Relaxed surfaces of C22Hg3Cs2 (Cmcm)

Miller indices refer to the conventional cell with roughly a = 4.3 Å, b = 27.2 Å, c = 13.1 Å. A slab's termination, or an adsorbate's site, needn't be the most stable one. Unless it was free, the lattice is the bulk crystal's, which may come from another functional.

A (001) slab (44 C, 4 Cs and 6 Hg atoms), relaxed in r2SCAN with the first 27 atoms held:
54
Lattice="4.2807 0 0 -2.1403 13.5948 0 0 0 26.3021" pbc="T T F"
Hg 0 2.256 11.546
Cs 2.14 5.124 11.546
Hg 0 8.008 11.546
Hg 2.14 10.063 11.546
Cs 0 12.981 11.546
C 0.714 0 14.829
C 3.567 0 14.829
C 1.427 1.238 14.789
C 2.854 1.238 14.789
C 0.714 2.474 14.772
C 3.567 2.474 14.772
C 1.426 3.709 14.756
C 2.854 3.709 14.756
C -0.714 4.945 14.764
C 0.714 4.945 14.764
C 1.427 6.18 14.806
C 2.854 6.18 14.806
C -0.713 7.415 14.853
C 0.713 7.415 14.853
C 1.426 8.65 14.895
C 2.855 8.65 14.895
C -0.714 9.886 14.903
C 0.714 9.886 14.903
C -1.426 11.121 14.887
C 1.426 11.121 14.887
C -0.713 12.357 14.87
C 0.713 12.357 14.87
C -0.716 7.508 8.229
C 0.71 7.508 8.229
C 1.424 8.742 8.212
C 2.851 8.742 8.212
C -0.716 9.976 8.211
C 0.71 9.976 8.211
C -1.43 11.211 8.224
C 1.424 11.211 8.224
C -0.716 12.447 8.24
C 0.71 12.447 8.24
C 0.711 0.09 8.272
C 3.564 0.089 8.272
C 1.424 1.326 8.284
C 2.851 1.326 8.283
C 0.71 2.562 8.285
C 3.564 2.562 8.284
C 1.424 3.798 8.286
C 2.85 3.798 8.286
C -0.717 5.035 8.28
C 0.71 5.036 8.28
C 1.424 6.272 8.256
C 2.85 6.273 8.256
Cs 2.141 2.098 17.875
Cs 0 9.011 18.024
Hg 2.141 12.401 18.182
Hg 0 5.153 18.405
Hg 2.14 6.519 20.107

A (023) slab (132 C, 12 Cs and 18 Hg atoms), relaxed in r2SCAN with the first 58 atoms held:
162
Lattice="4.2807 0 0 -2.1403 42.8463 0 0 0 28.6677" pbc="T T F"
C 0.713 7.051 12.145
C 3.567 7.051 12.145
C -0.714 27.893 12.356
C 0.714 27.893 12.356
C 1.427 5.889 12.568
C 2.854 5.889 12.568
Hg 2.14 16.094 12.707
C 1.427 26.727 12.774
C 2.854 26.727 12.774
Cs 0 36.963 12.885
C 0.714 4.727 12.987
C 3.566 4.727 12.987
C -0.714 25.556 13.169
C 0.714 25.556 13.169
C 1.426 3.553 13.373
C 2.854 3.553 13.373
Cs 0 13.362 13.586
C 1.426 24.386 13.563
C 2.854 24.386 13.563
C 0.714 2.372 13.736
C 3.567 2.372 13.736
Hg 2.14 34.217 13.769
C -0.714 23.207 13.934
C 0.714 23.207 13.934
C 1.427 1.191 14.099
C 2.854 1.191 14.099
C 1.427 22.018 14.273
C 2.854 22.018 14.273
C 0.714 0 14.44
C 3.567 0 14.44
Hg 0 32.261 14.399
Hg 2.14 10.585 14.48
C -0.713 20.828 14.607
C 0.713 20.828 14.607
C -0.713 41.656 14.781
C 0.713 41.656 14.781
C 1.426 19.639 14.945
C 2.855 19.639 14.945
Hg 0 8.629 15.11
C -1.426 40.474 15.143
C 1.426 40.474 15.143
C -0.714 18.46 15.316
C 0.714 18.46 15.316
Cs 2.14 29.484 15.293
C -0.714 39.294 15.506
C 0.714 39.294 15.506
C 1.426 17.29 15.71
C 2.854 17.29 15.71
C -1.426 38.12 15.893
C 1.426 38.12 15.893
Cs 2.14 5.883 15.994
C -0.713 16.119 16.105
C 0.713 16.119 16.105
Hg 0 26.752 16.173
C -0.713 36.957 16.311
C 0.713 36.957 16.311
C 1.426 14.953 16.523
C 2.854 14.953 16.523
Cs 0 8.579 8.517
Hg 2.14 20.553 8.488
C -0.681 18.85 8.65
C 0.682 18.851 8.65
Hg -0.001 22.299 8.84
Hg 2.141 5.525 8.896
C 1.418 17.661 8.913
C 2.863 17.661 8.914
Hg 0.014 28.138 8.858
C -0.707 39.719 9.03
C 0.707 39.719 9.03
C -1.49 40.902 8.953
C 1.491 40.902 8.953
C -0.714 16.465 9.22
C 0.715 16.465 9.22
C -1.426 38.5 9.199
C 1.426 38.5 9.199
C -0.711 37.285 9.433
C 0.711 37.285 9.433
C 1.429 15.272 9.543
C 2.852 15.272 9.543
C -1.427 36.088 9.721
C 1.427 36.088 9.721
Hg 0.001 3.577 9.79
C 0.714 14.096 9.895
C 3.568 14.096 9.895
Cs 2.143 24.976 10.049
C -0.712 34.896 10.028
C 0.712 34.896 10.028
C 1.428 12.918 10.256
C 2.853 12.918 10.256
C -1.427 33.71 10.359
C 1.427 33.71 10.359
Cs 2.141 0.421 10.638
C 0.713 11.739 10.617
C 3.568 11.739 10.617
C -0.713 32.537 10.717
C 0.713 32.537 10.717
C 1.43 10.57 11.009
C 2.851 10.57 11.009
C -1.428 31.369 11.103
C 1.428 31.369 11.103
C 0.711 9.406 11.426
C 3.57 9.406 11.426
C -0.714 30.209 11.51
C 0.714 30.209 11.51
C 1.428 8.222 11.763
C 2.853 8.222 11.763
Cs 0 19.232 11.768
C -1.428 29.05 11.927
C 1.428 29.05 11.927
Hg 2.14 40.065 11.965
C -1.429 35.793 16.716
C 1.429 35.793 16.716
Hg 0.001 2.905 16.943
C 0.712 13.799 16.957
C 3.568 13.799 16.957
Cs 2.141 23.604 17.116
C -0.712 34.62 17.099
C 0.712 34.62 17.099
C 1.428 12.643 17.384
C 2.853 12.643 17.384
C -1.429 33.439 17.45
C 1.429 33.439 17.45
C 0.712 11.486 17.804
C 3.568 11.486 17.804
C -0.711 32.274 17.862
C 0.712 32.274 17.862
Cs 2.141 0.198 18.231
C 1.427 10.326 18.201
C 2.854 10.326 18.201
C -1.427 31.104 18.247
C 1.427 31.104 18.247
C 0.712 9.152 18.568
C 3.568 9.152 18.568
C -0.713 29.925 18.605
C 0.713 29.925 18.605
Cs 0 17.885 18.824
C 1.427 7.967 18.897
C 2.853 7.967 18.897
Hg 2.141 39.881 18.932
C -1.427 28.747 18.967
C 1.427 28.747 18.967
C 0.711 6.771 19.181
C 3.569 6.771 19.181
C -0.711 27.572 19.321
C 0.712 27.572 19.321
C 1.425 5.553 19.401
C 2.855 5.553 19.401
C 1.49 3.139 19.48
C 2.791 3.139 19.48
C 0.708 4.327 19.523
C 3.573 4.327 19.523
C 1.426 26.38 19.648
C 2.855 26.38 19.648
Hg 0.001 37.931 19.72
Hg 2.141 14.727 20.022
Hg 2.14 20.558 20.036
C -0.723 25.186 19.959
C 0.723 25.186 19.959
Cs 2.141 34.926 20.125
C 1.459 23.999 20.232
C 2.822 23.999 20.232
Hg 0 22.298 20.413

A (131) slab (132 C, 12 Cs and 18 Hg atoms), relaxed in r2SCAN with the first 61 atoms held:
162
Lattice="13.8114 0 0 1.9901 14.9026 0 0 0 27.4551" pbc="T T F"
C 1.807 1.089 11.723
C 9.803 9.247 11.663
C 3.593 14.584 11.84
C 9.408 6.43 11.903
C 9.172 5.028 12.01
Hg 5.775 6.139 12.118
Hg 13.344 11.057 12.096
C 3.158 11.773 12.069
C 8.675 2.223 12.219
C 2.897 10.374 12.169
C 8.415 0.821 12.319
C 2.37 7.575 12.37
C 2.141 6.171 12.479
C 9.931 12.918 12.535
C 9.718 11.512 12.649
C 1.731 3.357 12.714
C 1.548 1.945 12.837
Cs 5.111 2.644 12.78
Cs 12.68 7.592 12.771
C 9.36 8.691 12.9
C 9.18 7.281 13.024
C 3.15 14.028 13.078
C 8.729 4.472 13.249
C 2.945 12.622 13.195
C 8.492 3.069 13.356
C 2.455 9.818 13.406
Hg 12.017 4.142 13.452
C 2.189 8.419 13.506
Hg 6.438 14.095 13.46
C 7.973 0.265 13.556
C 1.699 5.615 13.717
C 9.726 13.765 13.664
C 1.493 4.209 13.834
C 9.275 10.956 13.888
C 9.095 9.546 14.012
Cs 11.354 0.69 14.133
C 1.105 1.389 14.075
Cs 5.775 10.645 14.142
C 2.913 14.88 14.198
C 8.737 6.725 14.263
C 8.524 5.319 14.377
C 2.502 12.066 14.433
C 2.274 10.662 14.542
C 8.05 2.514 14.593
C 7.79 1.112 14.693
C 1.747 7.863 14.743
C 1.486 6.464 14.844
Hg 5.111 7.18 14.816
Hg 12.68 12.098 14.794
C 9.283 13.209 14.902
C 9.047 11.807 15.01
C 1.051 3.653 15.073
C 0.846 2.246 15.19
C 8.652 8.99 15.249
C 8.476 7.579 15.376
C 2.471 14.324 15.435
C 8.081 4.763 15.615
C 2.266 12.917 15.552
C 7.845 3.361 15.723
Hg 4.448 4.472 15.831
C 1.831 10.106 15.781
Hg 5.752 10.016 7.429
Hg 11.243 0.497 7.626
Cs 0.512 2.659 7.808
Cs 8.183 12.8 7.847
Cs 13.393 11.125 7.987
Cs 6.517 5.128 8.098
Hg 4.464 1.8 8.177
C 10.563 8.028 8.298
C 10.423 6.796 8.373
C 10.148 3.784 8.615
C 4.493 12.087 8.643
C 4.762 13.314 8.587
C 9.906 2.523 8.724
C 3.894 9.13 8.787
C 3.753 7.848 8.926
C 11.327 14.521 8.937
C 11.151 13.244 9.035
Hg 13.726 6.903 9.072
C 10.594 10.425 9.118
C 3.477 4.947 9.222
C 3.286 3.654 9.328
C 10.417 9.057 9.266
C 2.645 0.803 9.398
C 10.05 6.103 9.545
C 4.448 14.336 9.531
C 9.879 4.714 9.657
C 3.616 10.061 9.83
C 3.901 11.435 9.751
C 9.362 1.914 9.884
C 9.096 0.541 9.984
C 3.181 7.251 10.072
C 3.01 5.859 10.201
C 10.636 12.614 10.199
C 10.392 11.203 10.277
C 2.603 3.04 10.423
C 2.338 1.62 10.505
C 10.032 8.408 10.534
Hg 6.631 8.856 10.508
Hg 14.185 14.02 10.594
C 9.839 6.991 10.656
C 3.892 13.731 10.738
C 3.651 12.325 10.846
C 9.397 4.172 10.89
C 9.143 2.775 10.994
C 3.106 9.52 11.047
C 2.858 8.123 11.15
C 10.619 14.874 11.199
C 10.39 13.471 11.305
C 2.447 5.31 11.385
C 2.242 3.902 11.497
C 9.967 10.656 11.531
C 7.261 0.568 15.907
C 1.568 8.708 15.882
C 8.983 14.067 16.002
C 1.002 5.915 16.066
C 0.771 4.513 16.17
C 8.493 11.261 16.204
C 8.297 9.855 16.323
C 0.384 1.694 16.417
Hg 11.832 8.994 16.405
C 0.211 0.282 16.543
C 7.997 7.029 16.601
C 7.807 5.619 16.718
C 1.843 12.355 16.799
C 7.279 2.846 16.937
C 1.629 10.943 16.914
C 6.973 1.455 16.987
C 1.093 8.165 17.116
C 14.57 6.766 17.174
C 8.37 13.503 17.168
C 8.111 12.119 17.27
C 14.069 3.963 17.379
C 13.887 2.572 17.498
C 7.717 9.312 17.509
C 7.63 7.914 17.662
C 15.572 14.628 17.786
C 7.245 5.029 17.918
C 15.429 13.24 17.908
C 6.967 3.677 18.03
Hg 11.68 11.717 17.997
C 6.326 0.809 18.053
C 8.052 14.483 18.132
C 14.969 10.311 18.153
C 13.942 6.149 18.289
C 14.698 8.953 18.268
C 13.705 4.873 18.399
C 7.454 11.522 18.386
C 7.228 10.227 18.5
C 13.393 1.937 18.666
C 13.323 0.672 18.806
C 7.119 7.297 18.848
C 6.959 6.024 18.926
Cs 10.637 4.542 18.972
Cs 3.09 1.821 19.116
Cs 4.195 8.749 19.128
C 14.837 11.324 19.134
C 15.025 12.548 19.063
Hg 12.799 7.991 19.384
Hg 6.454 13.265 19.758
Hg 5.722 4.346 20.297
Cs 9.392 9.311 20.498

A (152) slab (176 C, 16 Cs and 24 Hg atoms), relaxed in r2SCAN with the first 80 atoms held:
216
Lattice="15.6757 0 0 5.8448 16.2845 0 0 0 28.3191" pbc="T T F"
C 5.516 1.488 11.973
C 8.511 10.356 11.997
C 16.472 10.312 12.064
Hg 13.271 12.56 12.066
Hg 9.764 3.052 12.24
C 8.907 11.714 12.183
C 16.854 11.675 12.242
Cs 14.439 15.955 12.157
C 6.268 4.218 12.319
C 14.038 4.243 12.283
Cs 10.933 6.435 12.323
Hg 12.102 9.857 12.432
C 6.624 5.593 12.484
C 14.462 5.593 12.484
C 9.761 14.408 12.585
C 17.559 14.422 12.564
C 17.913 15.795 12.726
C 7.356 8.334 12.821
C 10.185 15.756 12.786
C 15.29 8.299 12.873
C 7.731 9.698 12.995
C 5.114 2.195 13.143
C 12.855 2.229 13.091
C 15.692 9.654 13.062
C 5.489 3.56 13.317
C 13.259 3.585 13.28
C 8.553 12.404 13.38
C 16.43 12.39 13.402
C 6.201 6.31 13.646
C 8.982 13.751 13.583
C 16.78 13.765 13.561
C 14.106 6.285 13.682
C 6.576 7.675 13.82
C 11.673 0.216 13.901
C 14.51 7.641 13.872
C 3.958 0.172 13.968
C 4.334 1.536 14.142
C 12.076 1.571 14.09
C 7.349 10.399 14.177
C 15.297 10.36 14.237
C 7.773 11.746 14.378
C 15.651 11.732 14.399
Hg 15.264 0.013 14.531
C 5.066 4.277 14.479
C 12.904 4.277 14.479
Cs 16.433 3.435 14.64
C 5.421 5.652 14.643
C 13.327 5.627 14.68
Hg 17.602 6.818 14.723
C 16.356 14.48 14.72
Cs 18.77 10.2 14.805
C 8.628 14.44 14.78
Hg 19.939 13.595 14.897
C 16.738 15.842 14.899
C 6.173 8.382 14.99
C 9.023 15.798 14.966
C 14.134 8.338 15.057
Hg 10.933 10.586 15.06
Hg 7.426 1.078 15.233
C 6.569 9.74 15.176
C 14.516 9.701 15.236
Cs 12.102 13.981 15.151
C 3.93 2.244 15.313
C 11.701 2.269 15.276
Cs 8.595 4.461 15.316
Hg 9.764 7.883 15.426
C 4.286 3.619 15.477
C 12.124 3.619 15.477
C 7.423 12.434 15.579
C 15.221 12.448 15.557
C 15.575 13.821 15.719
C 5.018 6.36 15.815
C 7.848 13.782 15.779
C 12.952 6.325 15.867
C 5.393 7.724 15.989
C 2.776 0.221 16.137
C 10.518 0.255 16.084
C 13.354 7.68 16.056
C 3.151 1.586 16.311
C 10.921 1.611 16.274
Hg 12.716 12.75 6.692
Hg 4.613 0.985 6.882
Cs 12.465 1.532 7.138
Cs 7.342 8.028 7.118
Hg 8.66 0.643 7.368
Hg 4.976 11.017 7.932
Cs 8.228 13.335 7.888
Cs 2.768 4.338 7.965
Hg 9.855 4.421 8.107
Hg 1.405 0.52 8.351
C 12.307 14.325 8.453
C 20.404 14.244 8.602
C 12.656 15.55 8.593
C 17.682 8.272 8.705
Cs 13.612 9.723 8.748
C 20.592 15.523 8.674
C 10.069 8.196 8.807
C 15.265 2.156 8.863
C 10.33 9.427 8.926
C 18.033 9.454 8.859
C 7.701 2.059 9.028
C 15.576 3.412 9.004
C 8.06 3.302 9.192
C 11.16 12.199 9.158
C 19.024 12.212 9.183
C 16.416 6.147 9.284
C 11.476 13.543 9.328
C 8.786 6.11 9.429
C 19.4 13.544 9.37
C 16.826 7.453 9.501
C 9.176 7.427 9.625
C 6.374 0.064 9.681
C 14.155 0.081 9.661
C 14.449 1.451 9.79
C 6.78 1.403 9.87
C 9.85 10.283 9.941
C 17.697 10.292 9.937
C 15.193 4.203 10.11
C 10.258 11.639 10.088
C 18.127 11.638 10.103
C 7.548 4.14 10.211
C 15.613 5.569 10.279
C 7.924 5.524 10.369
C 10.997 14.334 10.451
C 18.848 14.335 10.458
C 11.377 15.697 10.627
C 19.168 15.714 10.611
C 8.639 8.246 10.709
C 16.449 8.247 10.686
C 14.011 2.186 10.924
C 8.983 9.626 10.862
C 16.869 9.607 10.881
C 6.328 2.139 11.002
C 14.405 3.546 11.093
Hg 2.161 2.084 11.15
C 6.703 3.505 11.166
C 9.748 12.359 11.219
C 17.658 12.336 11.26
C 10.158 13.704 11.413
C 18.014 13.701 11.422
C 7.44 6.242 11.509
C 15.235 6.256 11.478
Cs 5.546 11.918 11.507
Hg 3.97 7.974 11.619
Hg 6.798 15.531 11.594
C 12.855 0.166 11.741
C 7.793 7.613 11.671
C 15.651 7.603 11.676
C 5.125 0.129 11.796
C 13.229 1.526 11.916
C 6.218 10.435 16.369
C 14.074 10.428 16.377
C 14.42 11.799 16.534
C 3.837 4.348 16.622
C 11.682 4.345 16.627
C 6.651 11.775 16.574
C 4.196 5.713 16.792
C 12.063 5.706 16.803
C 15.102 14.561 16.843
C 7.484 14.478 16.97
C 15.469 15.921 17.014
C 4.958 8.441 17.143
C 7.866 15.834 17.143
C 12.825 8.431 17.156
C 10.362 2.376 17.344
C 5.399 9.786 17.339
C 13.196 9.802 17.31
C 2.717 2.309 17.469
C 10.74 3.746 17.514
C 3.03 3.703 17.6
C 13.892 12.562 17.626
Hg 18.167 12.908 17.682
C 6.295 12.478 17.77
C 14.208 13.951 17.759
C 3.68 6.439 17.921
C 11.464 6.465 17.865
C 8.989 0.408 18.043
C 11.848 7.859 18.018
C 6.71 13.829 17.97
C 9.339 1.793 18.141
C 4.079 7.81 18.067
C 1.628 0.237 18.331
C 12.605 10.581 18.343
C 1.972 1.616 18.46
C 10.074 4.598 18.478
C 5.008 10.511 18.504
C 12.965 11.936 18.499
C 2.566 4.496 18.727
C 10.452 5.927 18.677
C 5.482 11.811 18.731
C 13.588 14.795 18.768
C 2.828 5.853 18.87
C 11.222 8.762 18.93
C 13.838 16.156 18.883
C 8.649 2.69 18.984
C 8.962 3.934 19.112
C 3.653 8.644 19.121
C 11.562 10.031 19.123
C 6.342 14.595 19.162
C 4.091 9.824 19.328
C 6.733 15.909 19.349
Cs 16.168 8.353 19.373
C 12.379 12.789 19.467
C 1.583 2.423 19.556
C 1.86 3.653 19.648
C 12.701 14.01 19.58
Cs 5.586 2.543 19.65
Hg 9.448 7.821 19.809
C 5.136 12.608 19.85
C 5.499 13.811 20.037
Cs 9.079 11.602 20.08
Hg 7.814 5.669 20.215
Hg 18.545 11.592 20.609
Hg 12.354 15.736 21.281
Hg 17.375 5.469 21.386
Cs 14.727 0.393 21.454

A (171) slab (176 C, 16 Cs and 24 Hg atoms), relaxed in r2SCAN with the first 84 atoms held:
216
Lattice="13.8114 0 0 4.6436 19.6908 0 0 0 27.8122" pbc="T T F"
C 11.35 4.689 11.825
C 4.887 6.523 11.782
C 10.514 1.009 11.921
C 7.685 18.895 11.937
Hg 15.334 7.184 11.972
C 6.855 15.212 12.033
C 12.364 9.724 12.144
Hg 15.997 10.075 12.054
C 13.28 13.385 12.065
C 5.148 7.857 12.217
Cs 10.418 15.881 12.243
C 10.727 2.354 12.346
C 4.179 4.209 12.284
C 14.479 18.379 12.429
C 7.038 16.566 12.451
C 12.6 11.063 12.573
C 6.23 12.876 12.551
C 4.445 5.542 12.719
C 11.708 7.397 12.656
C 3.476 1.894 12.785
Cs 16.661 13.561 12.759
C 10.071 0.027 12.858
C 13.799 16.057 12.937
Hg 11.082 19.367 12.948
Hg 7.101 2.567 13.03
C 6.412 14.23 12.97
C 11.921 8.742 13.081
C 5.583 10.547 13.065
C 3.737 3.228 13.22
C 11.085 5.062 13.177
C 7.448 19.261 13.295
C 13.097 13.74 13.438
Hg 17.324 17.014 13.43
C 14.036 17.397 13.367
C 5.788 11.894 13.487
C 11.266 6.414 13.594
C 4.935 8.219 13.58
C 3.033 0.912 13.723
C 10.466 2.726 13.699
Cs 7.765 6.031 13.712
C 6.8 16.933 13.81
C 12.395 11.422 13.939
C 13.357 15.076 13.874
C 5.14 9.565 14.002
Cs 13.344 0.776 14.1
C 10.643 4.081 14.114
C 4.264 5.895 14.089
C 9.843 0.393 14.218
C 7.006 18.279 14.232
C 6.153 14.603 14.325
C 11.716 9.101 14.445
Hg 8.428 9.483 14.382
C 12.655 12.758 14.375
C 4.492 7.237 14.518
C 10.024 1.745 14.635
C 3.56 3.579 14.592
C 6.358 15.951 14.747
C 13.831 17.756 14.731
Hg 14.007 4.24 14.782
C 5.528 12.268 14.842
Hg 14.67 7.13 14.864
C 11.953 10.44 14.875
C 3.821 4.913 15.027
C 11.037 6.78 14.954
C 2.852 1.265 15.093
Cs 9.091 12.937 15.053
C 13.152 15.435 15.239
C 14.044 19.101 15.156
C 5.711 13.622 15.261
C 11.273 8.118 15.383
C 4.903 9.932 15.361
C 3.118 2.598 15.529
C 10.382 4.453 15.466
Cs 15.334 10.617 15.569
C 6.793 18.641 15.595
C 12.472 13.113 15.747
C 13.388 16.774 15.668
C 5.086 11.286 15.78
Hg 9.755 16.423 15.758
Hg 10.418 19.314 15.84
C 10.595 5.798 15.891
C 4.256 7.603 15.875
C 2.41 0.283 16.03
C 9.758 2.118 15.987
Hg 11.283 14.538 6.683
Hg 13.72 10.661 7.048
Cs 6.65 18.788 7.016
Hg 13.803 13.42 7.083
Cs 1.041 4.091 7.599
Hg 12.549 1.288 7.756
Hg 6.983 6.61 7.789
Hg 9.116 15.454 8.127
C 4.485 3.242 8.332
Cs 2.647 7.99 8.288
Cs 9.83 9.058 8.298
Cs 11.524 19.01 8.27
C 14.911 17.361 8.457
C 4.154 0.737 8.647
C 4.671 4.43 8.642
C 13.029 6.433 8.728
C 13.447 9.221 8.749
C 14.326 14.887 8.801
C 15.17 18.516 8.825
C 7.624 11.648 8.888
C 4.213 2.059 9.065
C 12.944 7.791 9.148
C 6.73 9.273 9.108
C 12.242 3.978 9.202
C 7.686 12.856 9.179
C 14.52 16.219 9.192
C 8.548 18.066 9.327
C 13.865 12.558 9.373
C 5.504 7.159 9.483
C 6.936 10.572 9.528
C 12.362 5.354 9.573
C 11.296 1.667 9.652
C 8.508 19.453 9.656
C 13.185 10.118 9.844
C 13.984 13.931 9.791
C 5.963 8.421 9.942
C 7.915 15.765 9.899
Hg 8.128 4.586 10.018
C 4.647 4.904 9.974
C 11.582 3.006 10.059
C 15.095 19.054 10.123
C 13.389 11.577 10.229
C 7.994 17.141 10.234
C 5.012 6.213 10.392
C 7.227 13.443 10.372
C 10.765 0.706 10.536
C 4.064 2.514 10.472
C 12.417 8.004 10.455
C 14.392 16.67 10.603
C 7.321 14.822 10.727
C 6.473 11.098 10.831
C 4.295 3.862 10.896
C 11.855 5.67 10.904
C 12.59 9.323 10.856
C 3.509 0.171 11.005
C 14.657 18.028 11.038
C 13.742 14.351 11.14
C 6.633 12.465 11.232
C 11.963 7.01 11.327
C 5.653 8.822 11.298
C 3.679 1.525 11.416
C 11.207 3.341 11.418
C 7.529 17.541 11.541
C 13.076 12.006 11.619
C 13.978 15.699 11.558
C 5.888 10.161 11.722
C 6.052 16.337 16.09
C 12.676 14.491 16.193
C 4.412 8.957 16.271
C 11.774 10.799 16.254
C 9.901 3.466 16.395
C 3.619 5.282 16.396
C 6.288 17.676 16.515
C 13.789 19.488 16.485
C 5.308 14.033 16.58
C 12.01 12.147 16.672
C 3.788 6.636 16.807
C 11.095 8.47 16.774
C 9.253 1.137 16.908
C 3.003 2.945 16.916
C 5.468 15.399 16.981
C 13.162 17.175 16.956
C 4.62 11.676 17.085
C 11.36 9.828 17.209
C 3.233 4.293 17.34
C 10.343 6.101 17.276
C 2.285 0.593 17.42
C 4.714 13.055 17.44
C 13.335 18.494 17.357
C 3.947 9.357 17.579
C 12.363 14.92 17.583
C 10.657 7.444 17.689
C 2.651 1.903 17.838
Hg 12.98 2.221 17.794
C 9.527 3.801 17.754
C 4.025 10.733 17.913
C 5.978 18.076 17.87
C 11.768 12.567 18.021
C 12.568 16.38 17.969
C 8.747 1.453 18.239
C 9.813 5.14 18.16
C 3.433 7.045 18.156
C 5.005 15.925 18.285
C 6.437 19.339 18.329
C 11.887 13.94 18.439
C 3.393 8.432 18.485
C 8.867 2.829 18.61
C 11.232 10.278 18.62
C 4.254 13.642 18.633
C 3.084 4.748 18.747
C 5.21 17.225 18.704
C 12.808 18.707 18.664
C 4.317 14.85 18.925
C 10.582 7.981 18.988
C 11.426 11.611 19.011
C 8.08 0.374 19.084
C 12.305 17.277 19.063
C 2.626 2.377 19.17
C 3.143 6.07 19.166
C 10.841 9.137 19.355
C 2.812 3.565 19.48
Cs 14.228 7.488 19.543
Cs 15.922 17.44 19.514
Cs 9.293 18.507 19.525
Hg 2.824 11.044 19.685
Hg 0.314 0.197 20.023
Hg 8.56 5.519 20.056
Cs 6.257 2.716 20.213
Hg 11.949 13.078 20.729
Cs 5.29 7.71 20.796
Hg 12.032 15.836 20.764
Hg 14.469 11.96 21.13

A (021) slab (88 C, 8 Cs and 12 Hg atoms), relaxed in r2SCAN with the first 58 atoms held:
108
Lattice="4.2807 0 0 -2.1403 18.9011 0 0 0 34.9159" pbc="T T F"
C -0.713 9.911 12.592
C 0.713 9.911 12.592
C 0.714 0 13.005
C 3.567 0 13.005
C 1.427 8.99 13.417
C 2.854 8.99 13.417
Hg 0 3.903 13.799
C -0.713 17.983 13.836
C 0.713 17.983 13.836
C -0.714 8.072 14.245
C 0.714 8.072 14.245
Cs 0 12.935 14.203
C -1.426 17.082 14.682
C 1.426 17.082 14.682
C 1.426 7.178 15.098
C 2.854 7.178 15.098
C -0.714 16.183 15.528
C 0.714 16.183 15.528
Cs 2.14 1.839 15.792
C 0.714 6.301 15.967
C 3.567 6.301 15.967
Hg 2.14 10.86 16.207
C -1.426 15.299 16.393
C 1.426 15.299 16.393
C 1.427 5.424 16.838
C 2.854 5.424 16.838
C -0.713 14.44 17.281
C 0.713 14.44 17.281
Hg 0 9.382 17.635
C 0.714 4.561 17.727
C 3.567 4.561 17.727
Hg 2.14 18.642 17.819
C -1.427 13.584 18.173
C 1.427 13.584 18.173
C 1.427 3.699 18.616
C 2.854 3.699 18.616
C -0.714 12.725 19.062
C 0.714 12.725 19.062
Hg 0 17.164 19.247
C 0.714 2.822 19.487
C 3.567 2.822 19.487
Cs 2.14 7.284 19.662
C 1.426 11.841 19.926
C 2.854 11.841 19.926
C 1.426 1.945 20.356
C 2.854 1.945 20.356
C -0.714 10.942 20.772
C 0.714 10.942 20.772
C 0.714 1.051 21.209
C 3.566 1.051 21.209
Cs 2.14 15.089 21.251
C 1.427 10.041 21.618
C 2.854 10.041 21.618
Hg 0 5.22 21.655
C 1.427 0.133 22.037
C 2.854 0.133 22.037
C -0.714 9.123 22.449
C 0.714 9.123 22.449
Hg 2.14 6.815 6.245
Hg 0 1.637 7.211
Hg 0 5.673 7.554
C 1.457 4.518 8.816
C 2.824 4.518 8.816
C -1.488 14.817 8.955
C 1.488 14.817 8.955
Cs 0 17.692 9.245
C -0.707 13.778 9.536
C 0.707 13.778 9.536
C 0.725 3.646 9.67
C 3.556 3.646 9.67
C -1.425 12.758 10.226
C 1.425 12.758 10.226
C 1.425 2.722 10.496
C 2.855 2.722 10.496
C -0.71 11.777 10.98
C 0.71 11.777 10.98
C 0.713 1.798 11.318
C 3.568 1.798 11.318
Cs 2.14 6.247 11.517
C 1.428 10.839 11.78
C 2.852 10.839 11.78
Hg 2.14 15.358 12.009
C 1.428 0.901 12.16
C 2.852 0.901 12.16
C -1.429 18.127 22.876
C 1.429 18.127 22.876
C 1.429 8.225 23.296
C 2.852 8.225 23.296
Hg 0 12.813 23.407
C -0.711 17.188 23.68
C 0.711 17.188 23.68
C -0.711 7.313 24.124
C 0.711 7.313 24.124
C -1.424 16.211 24.445
C 1.424 16.211 24.445
C 1.426 6.352 24.9
C 2.855 6.352 24.9
C -0.711 15.169 25.108
C 0.711 15.169 25.108
Cs 2.14 1.215 25.375
C 0.713 5.37 25.643
C 3.567 5.37 25.643
C -1.483 14.065 25.568
C 1.483 14.065 25.568
Cs 2.14 10.962 25.688
C 1.483 4.408 26.343
C 2.798 4.408 26.343
Hg 0 2.956 27.606
